Relaxed point defects in SiBe4N4 (Pnnm)

Each is one defect in a periodic cell, named by the atoms that it adds and removes. Nearby atoms may have rearranged, and its site needn't be the most stable one. Unless it was free, the lattice is the bulk crystal's, which may come from another functional.

One interstitial Cu atom (Be96CuN96Si24, charge +1), loosely relaxed in r2SCAN:
217
Lattice="9.8887 0 0 4.9443 0 -8.5728 0 19.0507 0" pbc="T T T"
Be 9.908 6.574 -8.569
N 6.589 7.128 -8.559
Be 6.537 8.869 -8.551
Cu 8.868 8.627 -7.499
N 7.407 0 -7.158
N 12.357 0 -7.154
Be 9.026 0.683 -7.175
Be 13.988 0.688 -7.158
N 9.036 2.381 -7.171
N 13.986 2.391 -7.155
Be 12.359 2.791 -7.169
Be 7.393 2.868 -7.157
N 7.41 4.784 -7.155
Be 9.087 4.926 -7.176
Si 12.306 6.593 -7.164
Be 4.136 8.754 -7.157
Be 10.67 10.345 -7.222
Be 5.703 10.392 -7.161
N 5.748 12.113 -7.155
N 10.709 12.066 -7.153
Si 7.432 12.493 -7.157
Si 12.38 12.499 -7.158
Be 5.697 14.03 -7.156
Be 10.639 14.044 -7.157
N 7.382 14.236 -7.154
N 12.322 14.236 -7.154
Be 7.412 16.17 -7.156
Be 12.353 16.182 -7.153
N 5.78 16.655 -7.156
N 10.721 16.662 -7.154
Be 5.787 18.339 -7.162
Be 10.729 18.349 -7.16
N 12.358 4.855 -7.145
Be 4.162 5.025 -7.15
Si 7.379 6.522 -7.132
N 13.979 7.009 -7.146
N 12.356 9.548 -7.146
N 7.24 9.674 -7.138
N 9.119 6.766 -7.039
Be 9.805 7.935 -5.754
Be 6.522 8.863 -5.758
Be 8.222 10.243 -5.759
N 4.941 -0.002 -5.727
N 9.885 0.023 -5.722
Be 6.598 0.781 -5.741
Be 11.583 0.765 -5.727
N 6.569 2.517 -5.723
N 11.549 2.505 -5.724
Si 9.869 2.835 -5.742
Si 4.896 2.945 -5.725
Be 11.638 4.408 -5.719
Be 6.635 4.479 -5.708
N 9.896 4.568 -5.699
N 4.954 4.684 -5.723
Be 4.934 6.677 -5.724
N 6.58 7.138 -5.729
N 11.438 7.14 -5.718
Be 11.636 8.954 -5.701
N 4.913 9.545 -5.714
Be 3.367 10.289 -5.717
N 8.254 11.939 -5.729
N 3.307 11.962 -5.726
Be 9.884 12.418 -5.726
Be 4.935 12.456 -5.724
N 4.909 14.374 -5.725
N 9.854 14.371 -5.728
Be 8.173 14.557 -5.729
Be 13.115 14.569 -5.728
Si 4.972 16.107 -5.728
Si 9.911 16.109 -5.727
N 8.241 16.535 -5.727
N 13.188 16.528 -5.727
Be 8.195 18.247 -5.73
Be 13.163 18.236 -5.726
Be 9.932 6.127 -5.64
N 9.939 9.545 -5.608
N 9.101 7.117 -4.374
N 7.41 0.014 -4.295
N 12.359 0 -4.297
Be 4.1 0.688 -4.295
Be 9.035 0.678 -4.282
N 4.101 2.39 -4.295
N 9.042 2.414 -4.281
Be 7.374 2.711 -4.293
Be 2.474 2.787 -4.281
Be 9.03 4.648 -4.255
N 7.431 4.873 -4.299
N 12.366 4.859 -4.301
Be 4.166 5.024 -4.299
Si 7.423 6.61 -4.308
Si 12.317 6.597 -4.279
N 4.098 7.012 -4.302
Be 4.155 8.758 -4.297
N 2.488 9.556 -4.282
N 7.411 9.564 -4.281
Be 5.734 10.361 -4.292
N 5.771 12.081 -4.304
N 10.717 12.081 -4.291
Si 2.5 12.508 -4.297
Si 7.444 12.497 -4.3
Be 5.705 14.049 -4.3
Be 10.643 14.045 -4.299
N 7.385 14.236 -4.3
N 12.325 14.243 -4.299
Be 7.413 16.178 -4.301
Be 12.355 16.177 -4.3
N 5.781 16.658 -4.299
N 10.722 16.661 -4.299
Be 5.788 18.344 -4.296
Be 10.732 18.347 -4.294
Be 10.7 10.369 -4.245
Be 9.012 8.891 -4.128
N 9.882 0.007 -2.868
Be 1.677 0.776 -2.858
Be 6.599 0.78 -2.851
N 6.573 2.519 -2.865
N 11.535 2.509 -2.865
Si 4.904 2.948 -2.87
Be 1.701 4.508 -2.874
Be 6.643 4.517 -2.876
N 4.96 4.687 -2.875
N 9.897 4.655 -2.869
Be 4.942 6.671 -2.869
Be 9.882 6.687 -2.898
N 6.59 7.143 -2.882
N 11.512 7.148 -2.853
Be 6.569 8.85 -2.877
N 4.948 9.544 -2.897
Be 3.325 10.262 -2.878
N 3.309 11.957 -2.868
N 8.252 11.97 -2.86
Be 9.884 12.444 -2.866
Be 4.939 12.455 -2.88
N 4.91 14.375 -2.874
N 9.854 14.375 -2.871
Be 3.227 14.578 -2.873
Be 8.173 14.571 -2.872
Si 4.972 16.11 -2.87
Si 9.913 16.112 -2.87
N 3.298 16.527 -2.871
N 8.24 16.53 -2.87
Be 3.262 18.236 -2.871
Be 8.195 18.239 -2.857
N 4.94 19.048 -2.868
Si 9.872 2.908 -2.826
Be 1.633 8.857 -2.833
N 9.881 9.575 -2.821
Be 8.234 10.303 -2.793
Be 4.167 5.008 -1.45
N 9.059 6.996 -1.455
Be 4.188 8.767 -1.461
N 7.433 9.549 -1.453
Be 5.74 10.399 -1.487
N 5.776 12.115 -1.46
Be 4.09 0.69 -1.446
Be 9.032 0.686 -1.428
N 4.094 2.389 -1.447
N 9.033 2.383 -1.424
Be 2.466 2.851 -1.435
Be 7.407 2.865 -1.444
N 2.483 4.844 -1.442
N 7.429 4.839 -1.44
Be 9.116 5.024 -1.442
Si 2.444 6.587 -1.428
Si 7.383 6.581 -1.448
N 4.122 6.998 -1.419
Be 9.083 8.752 -1.421
N 2.463 9.558 -1.445
Be 10.654 10.369 -1.426
N 10.71 12.089 -1.437
Si 2.492 12.514 -1.446
Si 7.444 12.526 -1.436
Be 5.697 14.039 -1.443
Be 10.641 14.052 -1.44
N 2.435 14.249 -1.445
N 7.384 14.258 -1.439
Be 2.466 16.169 -1.441
Be 7.409 16.166 -1.439
N 0.833 16.658 -1.44
N 5.777 16.656 -1.439
Be 0.838 18.343 -1.436
Be 5.779 18.338 -1.434
N 2.464 19.048 -1.44
N 7.407 19.046 -1.437
N 5.025 9.676 -0.157
Be 6.557 8.865 -0.068
Be 3.298 10.315 -0.098
N 4.938 0.002 -0.013
Be 1.664 0.795 -0.014
Be 6.617 0.783 -0.022
N 1.628 2.525 -0.014
N 6.585 2.516 -0.014
Si 4.913 2.921 -0.026
Si 9.845 2.948 -0.006
Be 1.686 4.488 -0.022
Be 6.651 4.488 -0.008
N 0.005 4.688 -0.009
N 4.96 4.657 -0.022
Be 9.879 6.666 -0.006
N 6.564 7.142 -0.023
N 9.854 9.538 -0.013
Be 8.257 10.257 -0.011
N 3.305 11.974 -0.02
N 8.247 11.952 -0.013
Be 4.945 12.421 -0.019
Be 9.875 12.455 -0.013
N 4.91 14.373 -0.012
N 9.851 14.375 -0.013
Be 3.228 14.558 -0.01
Be 8.169 14.577 -0.006
Si 0.025 16.109 -0.011
Si 4.967 16.109 -0.011
N 3.295 16.528 -0.013
N 8.24 16.527 -0.008
Be 3.248 18.236 -0.02
Be 8.201 18.236 -0.005
N 9.882 19.048 -0.01

One interstitial Cu atom (Be96CuN96Si24, charge +3, atomic moments summing to 1.7 μB), loosely relaxed in r2SCAN:
217
Lattice="9.8887 0 0 4.9443 0 -8.5728 0 19.0507 0" pbc="T T T"
Cu 7.892 3.752 -8.571
Be 6.339 5.288 -8.571
N 9.066 2.324 -7.163
N 12.358 4.863 -7.153
N 7.408 5.031 -7.183
Be 4.18 5.054 -7.184
Be 9.207 5.197 -7.151
N 10.725 12.057 -7.151
Si 12.398 12.488 -7.151
Be 10.652 14.032 -7.15
N 7.388 14.219 -7.152
N 12.334 14.223 -7.151
N 7.399 0.096 -7.122
Be 9.139 0.616 -7.128
Be 13.968 0.691 -7.131
Be 7.346 1.981 -7.093
N 4.12 2.375 -7.143
Be 12.393 2.863 -7.133
Si 12.32 6.605 -7.146
Si 7.433 6.77 -7.114
N 9.106 7.093 -7.136
N 13.987 7.053 -7.133
Be 9.092 8.823 -7.058
N 7.419 9.528 -7.141
N 12.366 9.562 -7.133
Be 5.737 10.344 -7.099
Be 10.724 10.356 -7.114
N 5.776 12.045 -7.148
Si 7.447 12.478 -7.149
Be 5.709 14.037 -7.148
Be 12.366 16.138 -7.148
Be 7.42 16.158 -7.148
N 5.791 16.648 -7.137
N 10.735 16.631 -7.147
Be 5.748 18.317 -7.082
Be 10.786 18.299 -7.149
N 12.37 19.032 -7.147
Be 4.084 8.781 -7.036
Be 6.679 4.459 -5.785
Be 11.572 0.803 -5.732
N 6.576 2.478 -5.708
N 11.516 2.539 -5.731
Si 4.911 2.952 -5.72
Si 9.839 2.971 -5.724
Be 11.591 4.505 -5.714
N 4.975 4.691 -5.739
N 9.899 4.707 -5.733
Be 4.945 6.66 -5.728
Be 9.908 6.732 -5.685
N 11.528 7.146 -5.704
N 6.573 7.171 -5.697
Be 11.524 8.846 -5.692
Be 6.561 8.866 -5.67
N 4.937 9.557 -5.702
N 9.89 9.559 -5.704
Be 3.306 10.286 -5.687
Be 8.255 10.273 -5.678
N 8.254 11.944 -5.715
N 3.313 11.953 -5.714
Be 4.944 12.435 -5.719
Be 9.888 12.432 -5.724
N 4.918 14.35 -5.722
N 9.855 14.349 -5.724
Be 8.175 14.536 -5.722
Be 13.123 14.547 -5.72
Si 4.974 16.083 -5.712
Si 9.913 16.083 -5.725
N 3.304 16.507 -5.718
N 8.244 16.528 -5.722
Be 8.2 18.232 -5.679
Be 13.141 18.212 -5.712
N 4.935 19.029 -5.692
N 9.888 19.03 -5.727
Be 6.518 0.746 -5.548
Be 4.088 0.701 -4.299
Be 9.033 0.701 -4.283
N 4.096 2.402 -4.285
N 9.041 2.402 -4.298
Be 7.411 2.881 -4.291
Be 12.355 2.884 -4.29
N 2.495 4.828 -4.265
N 7.437 4.831 -4.314
Be 4.189 5.029 -4.293
Be 9.133 5.029 -4.286
Si 7.389 6.569 -4.292
Si 12.333 6.567 -4.286
N 4.113 7.006 -4.298
N 9.058 7.008 -4.281
Be 4.147 8.743 -4.301
Be 9.092 8.743 -4.277
N 7.416 9.554 -4.288
N 12.361 9.554 -4.291
Be 5.712 10.381 -4.274
Be 10.657 10.38 -4.304
N 5.773 12.08 -4.286
N 10.718 12.08 -4.292
Si 2.5 12.503 -4.289
Si 7.444 12.503 -4.29
Be 5.701 14.027 -4.287
Be 10.646 14.027 -4.293
N 7.386 14.236 -4.292
N 12.33 14.236 -4.288
Be 7.415 16.138 -4.29
Be 12.359 16.138 -4.29
N 5.782 16.629 -4.28
N 10.726 16.628 -4.299
Be 10.71 18.294 -4.346
N 7.401 19.034 -4.268
N 12.345 19.034 -4.313
Be 5.765 18.294 -4.233
Be 11.463 0.748 -3.034
N 6.575 2.538 -2.851
N 11.52 2.479 -2.873
Si 4.898 2.968 -2.858
Si 9.854 2.953 -2.861
Be 6.647 4.506 -2.866
Be 4.962 6.732 -2.893
Be 9.889 6.658 -2.85
N 6.582 7.147 -2.875
N 11.517 7.169 -2.882
Be 6.579 8.847 -2.887
Be 11.505 8.864 -2.909
N 4.946 9.559 -2.875
N 9.882 9.557 -2.876
Be 3.31 10.273 -2.899
Be 8.25 10.286 -2.891
N 3.31 11.945 -2.863
N 8.257 11.953 -2.865
Be 4.943 12.432 -2.855
Be 9.889 12.435 -2.861
N 4.91 14.35 -2.855
N 9.862 14.349 -2.858
Be 3.231 14.536 -2.857
Be 8.178 14.547 -2.859
Si 4.969 16.083 -2.855
Si 9.918 16.083 -2.868
N 3.299 16.528 -2.857
N 8.248 16.507 -2.862
Be 3.254 18.232 -2.9
Be 8.197 18.212 -2.868
N 4.945 19.029 -2.854
N 9.879 19.03 -2.888
Be 6.629 0.803 -2.849
Be 1.734 4.454 -2.791
N 4.955 4.705 -2.847
N 9.918 4.691 -2.841
N 2.455 0.095 -1.459
Be 4.197 0.616 -1.455
Be 9.024 0.692 -1.451
Be 2.405 1.983 -1.488
Si 2.489 6.764 -1.464
Be 4.147 8.823 -1.522
Be 9.029 8.781 -1.543
Be 10.682 10.345 -1.48
Be 5.779 10.356 -1.463
Be 10.693 18.316 -1.499
N 4.123 2.32 -1.422
N 9.064 2.375 -1.438
Be 7.449 2.863 -1.446
N 7.412 4.863 -1.426
N 2.47 5.026 -1.396
Be 9.125 5.055 -1.395
Be 4.259 5.192 -1.429
Si 7.376 6.604 -1.436
N 4.161 7.094 -1.444
N 9.043 7.052 -1.445
N 2.475 9.527 -1.436
N 7.422 9.561 -1.445
N 0.832 12.046 -1.43
N 5.781 12.057 -1.428
Si 2.503 12.478 -1.429
Si 7.453 12.488 -1.428
Be 5.708 14.033 -1.429
Be 10.653 14.037 -1.431
N 2.444 14.219 -1.428
N 7.39 14.223 -1.429
Be 7.422 16.139 -1.432
Be 2.476 16.158 -1.432
N 0.847 16.648 -1.442
N 5.791 16.631 -1.431
Be 5.842 18.299 -1.43
N 7.427 19.032 -1.433
Be 1.559 0.607 -0.006
Be 6.711 0.751 -0.004
N 1.627 2.301 -0.005
N 6.676 2.482 -0.004
Si 5.03 2.783 -0.006
Si 0.002 2.917 -0.004
N 4.872 4.547 -0.005
Be 6.655 4.518 -0.002
N 9.864 4.618 -0.004
N 1.62 7.159 -0.004
N 6.606 7.19 -0.005
Be 4.956 7.346 -0.004
Be 9.799 7.354 -0.002
Be 1.653 8.905 -0.004
Be 6.651 8.883 -0.004
N 4.95 9.443 -0.003
N 9.875 9.418 -0.002
Be 3.339 10.242 -0.003
Be 8.293 10.251 -0.003
N 3.323 11.921 -0.002
N 8.274 11.929 -0.003
Be 0.009 12.424 -0.003
Be 4.952 12.417 -0.003
N 4.911 14.356 -0.003
N 9.87 14.357 -0.003
Be 3.235 14.523 -0.003
Be 8.186 14.554 -0.003
Si 0.041 16.096 -0.003
Si 4.975 16.091 -0.003
N 3.304 16.549 -0.003
N 8.255 16.503 -0.003
Be 3.316 18.239 -0.004
Be 8.244 18.2 -0.004
N 4.958 19.021 -0.004
N 9.876 18.997 -0.003

One interstitial Cu atom (Be96CuN96Si24, charge -1), loosely relaxed in r2SCAN:
217
Lattice="9.8887 0 0 4.9443 0 -8.5728 0 19.0507 0" pbc="T T T"
N 4.951 0.027 -8.572
Be 6.628 0.786 -8.57
Be 11.554 0.792 -8.569
N 6.593 2.528 -8.568
Si 9.841 2.931 -8.571
N 9.9 4.665 -8.567
Be 9.874 6.72 -8.561
N 11.527 7.117 -8.553
N 9.91 9.537 -8.551
Be 13.213 10.235 -8.558
Be 8.342 10.271 -8.562
Be 9.913 12.409 -8.558
N 9.874 14.378 -8.569
Be 13.179 14.505 -8.572
Si 9.93 16.109 -8.572
Be 8.212 18.233 -8.571
Be 13.142 18.26 -8.57
N 9.892 19.047 -8.57
Be 11.513 8.858 -8.545
Cu 14.457 8.273 -8.427
N 12.335 9.615 -7.179
Si 12.404 12.494 -7.154
Be 5.669 13.979 -7.207
N 7.396 14.257 -7.151
Be 12.374 16.17 -7.157
N 7.418 0.005 -7.143
N 12.359 0.012 -7.138
Be 9.042 0.682 -7.143
Be 13.984 0.697 -7.137
N 9.041 2.374 -7.144
N 13.993 2.399 -7.137
Be 7.418 2.835 -7.131
Be 12.346 2.865 -7.139
N 7.43 4.841 -7.142
N 12.362 4.762 -7.145
Be 4.15 4.965 -7.12
Be 9.123 5.025 -7.14
Si 12.299 6.497 -7.126
Si 7.376 6.59 -7.138
N 14.002 6.83 -7.147
N 9.047 7.003 -7.138
Be 9.106 8.78 -7.096
N 7.448 9.545 -7.143
Be 5.792 10.371 -7.066
N 5.802 12.116 -7.121
N 10.73 12.084 -7.13
Si 7.462 12.526 -7.146
Be 10.66 14.029 -7.139
N 12.346 14.236 -7.149
Be 7.413 16.156 -7.147
N 5.793 16.687 -7.137
N 10.736 16.66 -7.141
Be 10.741 18.342 -7.139
Be 5.795 18.354 -7.133
Be 10.711 10.302 -7.047
Be 3.861 8.617 -6.554
N 4.944 0.009 -5.712
Be 6.625 0.787 -5.707
Be 11.566 0.791 -5.712
N 6.587 2.515 -5.712
N 11.519 2.509 -5.711
Si 4.913 2.923 -5.695
Si 9.844 2.92 -5.714
Be 6.654 4.49 -5.713
Be 11.568 4.46 -5.706
N 9.892 4.649 -5.716
N 4.968 4.656 -5.704
Be 4.944 6.562 -5.695
Be 9.86 6.716 -5.712
N 11.481 7.037 -5.705
N 6.557 7.13 -5.708
Be 12.015 8.675 -5.684
Be 6.567 8.862 -5.685
N 5.012 9.635 -5.688
N 9.799 9.591 -5.71
Be 3.339 10.317 -5.667
Be 8.245 10.276 -5.721
N 3.324 11.977 -5.71
N 8.256 11.976 -5.714
Be 4.963 12.442 -5.709
Be 9.897 12.399 -5.715
N 4.924 14.37 -5.722
N 9.869 14.383 -5.717
Be 8.186 14.563 -5.72
Be 13.134 14.553 -5.719
Si 4.984 16.102 -5.725
Si 9.926 16.112 -5.713
N 3.31 16.529 -5.718
N 8.253 16.531 -5.716
Be 8.209 18.234 -5.716
Be 13.153 18.236 -5.713
N 9.889 19.046 -5.713
Be 3.886 8.589 -4.642
Be 9.102 8.769 -4.361
Be 10.697 10.302 -4.367
Be 4.096 0.685 -4.285
Be 9.041 0.681 -4.286
N 4.095 2.375 -4.279
N 9.035 2.376 -4.286
Be 7.408 2.849 -4.281
Be 12.356 2.877 -4.284
N 2.486 4.772 -4.276
N 7.429 4.834 -4.281
Be 4.185 5.017 -4.253
Be 9.113 5.012 -4.303
Si 12.316 6.505 -4.284
Si 7.372 6.58 -4.281
N 4.11 6.891 -4.261
N 9.045 6.992 -4.285
N 7.407 9.54 -4.28
N 5.781 12.096 -4.274
N 10.728 12.084 -4.3
Si 2.51 12.5 -4.273
Si 7.447 12.513 -4.288
Be 5.702 14.037 -4.284
Be 10.653 14.036 -4.291
N 12.34 14.242 -4.286
N 7.392 14.25 -4.288
Be 2.481 16.16 -4.289
Be 7.423 16.161 -4.287
N 5.79 16.655 -4.29
N 10.736 16.656 -4.282
Be 5.79 18.338 -4.287
Be 10.737 18.34 -4.284
N 2.471 19.045 -4.283
N 7.415 19.043 -4.287
N 2.437 9.623 -4.211
Be 5.678 10.325 -4.239
N 9.888 0.008 -2.858
Be 1.68 0.788 -2.864
Be 6.621 0.781 -2.859
N 6.584 2.504 -2.858
N 11.527 2.514 -2.851
Si 4.91 2.92 -2.853
Si 9.856 2.922 -2.873
Be 6.633 4.486 -2.861
N 9.903 4.665 -2.867
Be 9.894 6.631 -2.877
N 11.52 7.115 -2.87
Be 11.539 8.847 -2.881
Be 6.532 8.862 -2.859
N 9.874 9.522 -2.898
Be 3.382 10.23 -2.872
Be 8.236 10.295 -2.935
N 3.344 11.961 -2.857
N 8.268 11.964 -2.865
Be 9.908 12.442 -2.878
N 4.927 14.381 -2.852
N 9.869 14.369 -2.856
Be 3.244 14.56 -2.855
Be 8.189 14.568 -2.857
Si 4.983 16.11 -2.859
N 3.309 16.528 -2.858
N 8.256 16.525 -2.856
Be 3.265 18.234 -2.856
Be 8.21 18.232 -2.857
N 4.946 19.045 -2.856
Be 1.706 4.473 -2.842
N 4.966 4.645 -2.84
Be 4.928 6.733 -2.846
N 6.565 7.128 -2.849
N 5.005 9.615 -2.755
Be 4.967 12.407 -2.848
Si 9.932 16.101 -2.849
Be 8.911 8.706 -1.809
Be 9.079 4.924 -1.469
N 7.454 9.523 -1.456
Be 10.753 10.379 -1.54
N 0.869 12.108 -1.48
N 2.475 0.006 -1.427
N 7.416 0.01 -1.431
Be 4.099 0.681 -1.427
Be 9.041 0.692 -1.434
N 4.098 2.372 -1.427
N 9.043 2.397 -1.434
Be 2.475 2.824 -1.433
Be 7.397 2.824 -1.43
N 2.496 4.84 -1.427
N 7.422 4.815 -1.428
Be 4.189 5.022 -1.426
Si 2.448 6.589 -1.434
Si 7.357 6.552 -1.422
N 4.118 7.006 -1.42
N 9.044 6.967 -1.446
Be 4.181 8.78 -1.448
N 2.523 9.531 -1.441
Be 5.753 10.365 -1.414
N 5.799 12.099 -1.413
Si 2.53 12.518 -1.44
Si 7.473 12.508 -1.425
Be 5.718 14.029 -1.423
Be 10.62 13.978 -1.376
N 7.405 14.245 -1.427
N 2.455 14.252 -1.424
Be 2.472 16.156 -1.428
Be 7.43 16.169 -1.414
N 0.851 16.687 -1.436
N 5.792 16.66 -1.429
Be 5.796 18.341 -1.428
Be 0.853 18.354 -1.436
N 0.204 10.014 -0.05
N 6.573 2.514 -0.001
Si 9.86 2.9 -0.001
Be 1.747 4.448 -0.002
Be 6.629 4.456 -0.004
N 0.021 4.642 -0.018
Be 0.08 6.289 -0.025
N 1.617 7.123 -0.005
Be 1.749 8.974 -0.012
Be 0.074 11.79 -0.015
N 8.252 11.941 -0.005
N 3.328 11.96 -0.001
N 9.873 14.464 -0.005
Be 3.247 14.567 -0.001
Si 0.029 16.157 -0.001
N 3.312 16.531 0
N 8.244 16.583 0.001

One interstitial Cu atom (Be96CuN96Si24, charge -3), loosely relaxed in r2SCAN:
217
Lattice="9.8887 0 0 4.9443 0 -8.5728 0 19.0507 0" pbc="T T T"
N 11.515 7.092 -8.568
N 13.167 11.958 -8.558
Be 9.908 12.394 -8.563
N 9.87 14.382 -8.568
Be 13.17 14.507 -8.566
Be 8.185 14.578 -8.565
Si 9.924 16.112 -8.572
Si 4.968 16.156 -8.568
N 13.181 16.581 -8.569
Be 11.531 8.828 -8.526
Be 13.168 10.232 -8.515
Cu 4.91 8.265 -7.878
Be 9.033 0.67 -7.157
Be 13.974 0.679 -7.16
N 9.037 2.347 -7.16
N 13.986 2.344 -7.165
N 7.438 4.814 -7.155
Si 12.31 6.439 -7.17
N 13.976 6.611 -7.231
N 7.446 9.589 -7.194
Be 5.78 10.379 -7.196
N 5.794 12.147 -7.212
Be 5.608 13.937 -7.166
Be 5.793 18.357 -7.151
N 7.422 19.031 -7.157
N 12.348 19.049 -7.154
Be 7.41 2.837 -7.127
Be 12.348 2.885 -7.15
N 12.321 4.698 -7.148
Be 4.19 4.97 -7.097
Be 9.146 5.017 -7.117
Si 7.393 6.553 -7.146
N 9.062 7.014 -7.15
Be 9.085 8.811 -7.124
N 12.324 9.626 -7.14
N 10.709 12.09 -7.129
Si 7.45 12.542 -7.15
Si 12.383 12.507 -7.133
Be 10.647 14.03 -7.134
N 7.394 14.269 -7.145
N 12.334 14.252 -7.142
Be 7.394 16.137 -7.145
Be 12.372 16.158 -7.14
N 5.788 16.706 -7.144
N 10.729 16.66 -7.143
Be 10.739 18.339 -7.15
Be 10.722 10.293 -7.015
Be 4.261 9.021 -6.238
Be 6.306 8.76 -6.059
Be 4.809 7.175 -5.817
Be 6.636 0.758 -5.716
Be 11.565 0.779 -5.722
N 6.603 2.425 -5.725
N 11.52 2.461 -5.719
Si 4.931 2.845 -5.718
Si 9.846 2.88 -5.725
Be 11.543 4.429 -5.72
N 4.965 4.528 -5.714
Be 6.593 4.588 -5.723
N 9.892 4.59 -5.726
Be 9.896 7.017 -5.72
N 6.605 7.099 -5.721
N 11.575 7.093 -5.728
Be 12.187 8.7 -5.735
N 9.766 9.573 -5.71
Be 8.173 10.235 -5.684
Be 5.033 11.895 -5.694
N 8.232 11.973 -5.71
N 13.162 12.053 -5.679
Be 9.879 12.379 -5.713
N 9.863 14.392 -5.716
N 4.927 14.451 -5.725
Be 13.178 14.479 -5.714
Be 8.184 14.577 -5.721
Si 4.968 16.144 -5.723
Si 9.916 16.119 -5.714
N 8.243 16.532 -5.718
N 13.183 16.576 -5.718
Be 8.209 18.223 -5.723
Be 13.147 18.246 -5.719
N 4.939 19.044 -5.718
N 9.882 19.027 -5.722
N 5.066 10.243 -5.629
Be 3.34 10.434 -5.423
Be 10.667 10.275 -4.355
Be 4.09 0.67 -4.279
Be 9.031 0.667 -4.29
N 4.094 2.334 -4.282
N 9.031 2.342 -4.296
Be 7.405 2.852 -4.317
Be 12.363 2.867 -4.302
N 12.366 4.742 -4.302
N 7.438 4.826 -4.298
Be 9.138 5.023 -4.342
Be 4.23 5.051 -4.344
Si 12.309 6.461 -4.285
Si 7.389 6.577 -4.296
N 9.061 7.014 -4.294
Be 3.971 8.556 -4.302
Be 9.038 8.805 -4.294
N 10.71 12.094 -4.29
Si 2.482 12.549 -4.255
Si 7.475 12.548 -4.267
Be 5.675 13.977 -4.339
Be 10.634 14.052 -4.292
N 7.408 14.281 -4.284
N 12.324 14.278 -4.271
Be 7.413 16.136 -4.286
Be 12.367 16.153 -4.305
N 5.791 16.676 -4.282
N 10.729 16.657 -4.284
Be 5.792 18.339 -4.282
Be 10.736 18.336 -4.286
N 7.417 19.021 -4.285
N 12.352 19.033 -4.282
N 4.088 6.843 -4.221
N 2.425 9.614 -4.193
N 7.435 9.594 -4.19
Be 5.831 10.384 -4.2
N 5.822 12.18 -4.211
Be 1.681 0.786 -2.874
Be 6.623 0.787 -2.866
N 6.581 2.5 -2.878
N 11.521 2.496 -2.864
Si 4.907 2.926 -2.877
Si 9.846 2.908 -2.885
Be 1.692 4.443 -2.868
Be 6.645 4.486 -2.878
N 9.9 4.639 -2.901
N 4.971 4.651 -2.858
Be 9.874 6.699 -2.876
N 6.577 7.106 -2.86
N 11.516 7.1 -2.877
Be 6.572 8.827 -2.879
Be 11.515 8.832 -2.882
N 9.89 9.518 -2.89
Be 8.249 10.271 -2.858
N 3.333 11.972 -2.858
Be 9.9 12.457 -2.871
N 4.92 14.38 -2.851
Si 4.984 16.105 -2.868
N 3.306 16.523 -2.856
Be 3.256 18.225 -2.858
Be 8.199 18.224 -2.864
N 4.942 19.033 -2.855
N 9.885 19.041 -2.865
Be 4.949 6.601 -2.847
N 4.954 9.509 -2.846
Be 3.361 10.24 -2.848
N 8.282 11.976 -2.839
Be 4.96 12.465 -2.838
N 9.866 14.376 -2.849
Be 3.238 14.6 -2.846
Be 8.185 14.585 -2.847
Si 9.928 16.105 -2.849
N 8.251 16.523 -2.847
Be 10.733 10.386 -1.594
N 2.495 4.805 -1.451
Be 9.093 4.935 -1.503
Si 2.446 6.549 -1.451
N 9.057 6.945 -1.46
Be 4.18 8.732 -1.451
Be 9.066 8.817 -1.49
N 2.525 9.531 -1.452
N 0.872 12.117 -1.491
Be 4.095 0.681 -1.439
Be 9.035 0.681 -1.444
N 4.097 2.371 -1.444
N 9.036 2.368 -1.449
Be 2.469 2.836 -1.444
Be 7.398 2.841 -1.448
N 7.424 4.801 -1.438
Be 4.184 5 -1.432
Si 7.386 6.555 -1.431
N 4.115 6.971 -1.428
N 7.416 9.52 -1.407
Be 5.768 10.312 -1.403
N 5.785 12.075 -1.416
Si 2.531 12.532 -1.433
Si 7.454 12.505 -1.418
Be 5.709 14.049 -1.42
Be 10.613 13.985 -1.367
N 7.39 14.246 -1.422
N 2.449 14.263 -1.418
Be 2.464 16.152 -1.424
Be 7.424 16.168 -1.407
N 0.846 16.685 -1.437
N 5.787 16.655 -1.431
Be 5.789 18.338 -1.436
Be 0.847 18.352 -1.439
N 2.473 19.045 -1.436
N 7.408 19.048 -1.44
N 9.925 9.96 -0.236
N 9.92 4.605 -0.066
Be 9.873 6.308 -0.075
Be 9.92 11.807 -0.069
N 9.892 0.009 -0.015
Be 1.688 0.785 -0.007
Be 6.608 0.793 -0.006
N 1.65 2.501 -0.007
N 6.566 2.496 -0.023
Si 4.893 2.92 -0.007
Si 9.855 2.889 -0.014
Be 1.726 4.441 -0.016
Be 6.622 4.436 -0.019
N 4.946 4.652 -0.002
Be 4.933 6.695 0.001
N 1.641 7.097 -0.023
Be 1.823 8.903 -0.046
N 4.951 9.525 -0.004
Be 3.39 10.286 -0.004
N 3.33 11.974 -0.002
N 9.862 14.467 -0.003
N 3.306 16.527 -0.001
Be 3.26 18.227 -0.002
Be 8.187 18.252 -0.004
N 4.942 19.034 -0.009
